Relaxed structures: F-43m CuI(110) on R3m GeTe(11-20)

1 cell of CuI(110) on 1 of GeTe(11-20), with [1-10] along [1-10-1]; the film is strained by +3.7% and −1.3% in the plane and −0.8% along its normal. The learned potential PET-MAD placed the film on the substrate, for up to three pairs of terminations. DFT then relaxed up to 6 Å on each side of the interface, with the rest of the substrate held and the rest of the film rigid, and the same atoms of each slab alone.

The interface (9 Cu, 11 Ge, 9 I and 11 Te atoms), relaxed in r2SCAN+rVV10:
40
Lattice="4.3195 0 0 0.281 6.0019 0 0 0 53.76" pbc="T T F"
Te 4.105 2.761 6.917
Ge 4.02 0.068 7.187
Ge 2.08 2.937 8.798
Te 2.084 5.783 8.991
Te 4.142 2.795 11.184
Ge 4.233 0.078 11.263
Ge 2.281 2.988 13.247
Te 2.133 5.795 13.247
Te 4.152 2.794 15.336
Ge 4.582 5.989 15.336
Ge 2.281 2.988 17.424
Te 2.133 5.795 17.424
Te 4.152 2.794 19.512
Ge 4.582 5.989 19.512
Ge 2.281 2.988 21.601
Te 2.133 5.795 21.601
Ge 4.21 0.045 23.59
Te 4.128 2.791 23.699
Te 2.075 5.792 25.802
Ge 2.111 2.957 25.92
Ge 4.02 0.008 27.66
Te 4.115 2.752 27.874
Cu 4.136 4.506 29.75
I 1.991 5.92 30.24
I 4.036 3.01 32.128
Cu 1.878 1.594 32.25
Cu 4.178 4.533 34.23
I 2.02 5.997 34.293
Cu 1.875 1.554 36.359
I 4.043 3.019 36.359
I 1.742 0.018 38.459
Cu 4.175 4.554 38.459
Cu 1.875 1.554 40.558
I 4.043 3.019 40.559
I 2.012 5.932 42.577
Cu 4.149 4.505 42.818
I 4.153 2.781 44.707
Cu 2.095 1.226 44.827
Cu 3.92 5.191 45.606
I 1.778 5.805 46.854

The strained slab of F-43m CuI(110) alone (9 Cu and 9 I atoms), relaxed in r2SCAN+rVV10:
18
Lattice="4.3195 0 0 0.281 6.0019 0 0 0 30.24" pbc="T T F"
I 1.767 5.848 6.72
Cu 3.907 5.205 7.953
Cu 2.126 1.247 8.752
I 4.171 2.81 8.877
Cu 4.157 4.526 10.775
I 2.019 5.956 11.004
Cu 1.874 1.572 13.026
I 4.042 3.038 13.026
I 1.742 0.037 15.125
Cu 4.174 4.573 15.125
Cu 1.874 1.572 17.225
I 4.042 3.038 17.225
I 2.011 5.951 19.243
Cu 4.148 4.524 19.485
I 4.153 2.8 21.374
Cu 2.095 1.245 21.494
Cu 3.92 5.209 22.273
I 1.778 5.824 23.52
